Relaxed surfaces of SmNi4Sb (Cmmm)

Miller indices refer to the conventional cell with roughly a = 5.0 Å, b = 8.7 Å, c = 4.1 Å. A slab's termination, or an adsorbate's site, needn't be the most stable one. Unless it was free, the lattice is the bulk crystal's, which may come from another functional.

A (010) slab (8 Ni, 2 Sb and 2 Sm atoms), relaxed in RPBE with the first 6 atoms held:
12
Lattice="4.1756 0 0 0 5.1665 0 0 0 22.8009" pbc="T T F"
Sm 0 0 10.589
Sb 2.088 2.583 10.589
Ni 0 2.583 12.212
Ni 2.088 1.292 12.83
Ni 2.088 3.875 12.83
Ni 0 0 13.448
Ni 0 0 7.97
Ni 2.088 1.207 8.48
Ni 2.088 3.96 8.48
Ni 0 2.583 8.798
Sm 0 2.583 14.832
Sb 2.088 0 15.161

A (010) slab (8 Ni, 2 Sb and 2 Sm atoms), relaxed in RPBE with the first 6 atoms held:
12
Lattice="4.1756 0 0 0 5.1665 0 0 0 22.8009" pbc="T T F"
Ni 0 0 6.72
Ni 2.088 1.207 7.23
Ni 2.088 3.96 7.23
Ni 0 2.583 7.548
Sm 0 0 9.339
Sb 2.088 2.583 9.339
Ni 0 2.583 10.875
Ni 2.088 1.264 11.553
Ni 2.088 3.902 11.553
Ni 0 0 12.277
Sm 0 2.583 13.538
Sb 2.088 0 13.927

A (010) slab with C added as an adsorbate (1 C, 16 Ni, 4 Sb and 4 Sm atoms), relaxed in RPBE with the first 12 atoms held:
25
Lattice="4.1756 5.1665 0 -4.1756 5.1665 0 0 0 22.8009" pbc="T T F"
Sb -2.088 5.167 6.39
Sb 2.088 5.167 6.39
Sm 0 2.583 6.719
Sm 0 7.75 6.719
Ni 0 0 8.103
Ni 0 5.167 8.103
Ni -2.088 3.875 8.721
Ni 2.088 3.875 8.721
Ni -2.088 6.458 8.721
Ni 2.088 6.458 8.721
Ni 0 2.583 9.339
Ni 0 7.75 9.339
Sm 0 5.189 10.89
Sb -2.082 7.728 10.943
Sb 2.082 7.728 10.943
Sm 0 10.304 11.058
Ni 0 2.824 12.721
Ni 0 7.591 12.725
Ni -2.089 3.933 13.052
Ni 2.089 3.933 13.052
Ni -2.3 6.385 13.208
Ni 2.3 6.385 13.208
C 0 1.22 13.542
Ni 0 5.203 13.545
Ni 0 9.85 13.921

A (010) slab with C added as an adsorbate (1 C, 16 Ni, 4 Sb and 4 Sm atoms), relaxed in RPBE with the first 12 atoms held:
25
Lattice="4.1756 5.1665 0 -4.1756 5.1665 0 0 0 22.8009" pbc="T T F"
Sb -2.088 5.167 6.39
Sb 2.088 5.167 6.39
Sm 0 2.583 6.719
Sm 0 7.75 6.719
Ni 0 0 8.103
Ni 0 5.167 8.103
Ni -2.088 3.875 8.721
Ni 2.088 3.875 8.721
Ni -2.088 6.458 8.721
Ni 2.088 6.458 8.721
Ni 0 2.583 9.339
Ni 0 7.75 9.339
Sb 2.088 2.616 10.909
Sb 2.088 7.717 10.909
Sm 0.012 5.167 11.019
Sm 4.164 5.167 11.019
Ni 0 2.583 12.67
Ni 0 7.75 12.67
Ni 2.088 3.993 13.105
Ni 2.088 6.34 13.105
Ni -2.088 3.67 13.174
Ni -2.088 6.663 13.174
Ni -3.979 5.167 13.802
Ni -0.196 5.167 13.802
C -2.088 5.167 14.123

A (010) slab (16 Ni, 4 Sb and 4 Sm atoms), relaxed in RPBE with the first 12 atoms held:
24
Lattice="4.1756 5.1665 0 -4.1756 5.1665 0 0 0 22.8009" pbc="T T F"
Sb -2.088 5.167 6.39
Sb 2.088 5.167 6.39
Sm 0 2.583 6.719
Sm 0 7.75 6.719
Ni 0 0 8.103
Ni 0 5.167 8.103
Ni -2.088 3.875 8.721
Ni 2.088 3.875 8.721
Ni -2.088 6.458 8.721
Ni 2.088 6.458 8.721
Ni 0 2.583 9.339
Ni 0 7.75 9.339
Sb -2.088 2.583 10.945
Sb 2.088 2.583 10.945
Sm 0 0 10.978
Sm 0 5.166 10.978
Ni 0 2.583 12.752
Ni 0 7.749 12.752
Ni -2.088 3.957 13.062
Ni 2.088 3.957 13.062
Ni -2.088 6.375 13.061
Ni 2.088 6.375 13.061
Ni 0 -0.001 13.589
Ni 0 5.166 13.588

A (010) slab with O added as an adsorbate (16 Ni, 1 O, 4 Sb and 4 Sm atoms), relaxed in RPBE with the first 12 atoms held:
25
Lattice="4.1756 5.1665 0 -4.1756 5.1665 0 0 0 22.8009" pbc="T T F"
Ni 0 0 6.72
Ni 0 5.167 6.72
Ni -2.088 3.96 7.23
Ni 2.088 3.96 7.23
Ni -2.088 6.374 7.23
Ni 2.088 6.374 7.23
Ni 0 2.583 7.548
Ni 0 7.75 7.548
Sm 0 0 9.339
Sb -2.088 2.583 9.339
Sb 2.088 2.583 9.339
Sm 0 5.167 9.339
Ni -0.012 2.572 10.951
Ni 0.012 7.738 10.952
Ni -2.087 3.913 11.546
Ni -2.088 6.397 11.452
Ni 2.088 3.864 11.551
Ni 2.088 6.427 11.599
Ni -4.152 5.159 12.313
Ni -0.023 5.159 12.313
Sm -0.228 2.61 13.742
Sm 0.228 7.776 13.742
Sb 2.088 4.981 13.901
Sb -2.087 5.376 13.852
O -2.087 3.371 14.773

A (010) slab with O added as an adsorbate (16 Ni, 1 O, 4 Sb and 4 Sm atoms), relaxed in RPBE with the first 12 atoms held:
25
Lattice="4.1756 5.1665 0 -4.1756 5.1665 0 0 0 22.8009" pbc="T T F"
Ni 0 0 6.72
Ni 0 5.167 6.72
Ni -2.088 3.96 7.23
Ni 2.088 3.96 7.23
Ni -2.088 6.374 7.23
Ni 2.088 6.374 7.23
Ni 0 2.583 7.548
Ni 0 7.75 7.548
Sm 0 0 9.339
Sb -2.088 2.583 9.339
Sb 2.088 2.583 9.339
Sm 0 5.167 9.339
Ni -0.023 2.583 10.984
Ni 0.023 7.75 10.984
Ni 2.088 3.891 11.471
Ni -2.088 6.442 11.471
Ni -2.088 3.896 11.603
Ni 2.088 6.437 11.603
Ni 0 0 12.309
Ni 0 5.167 12.309
Sb 2.088 4.873 13.8
Sb -2.088 5.46 13.8
Sm -0.293 2.583 13.862
Sm 0.293 7.75 13.862
O -2.088 2.583 15.033
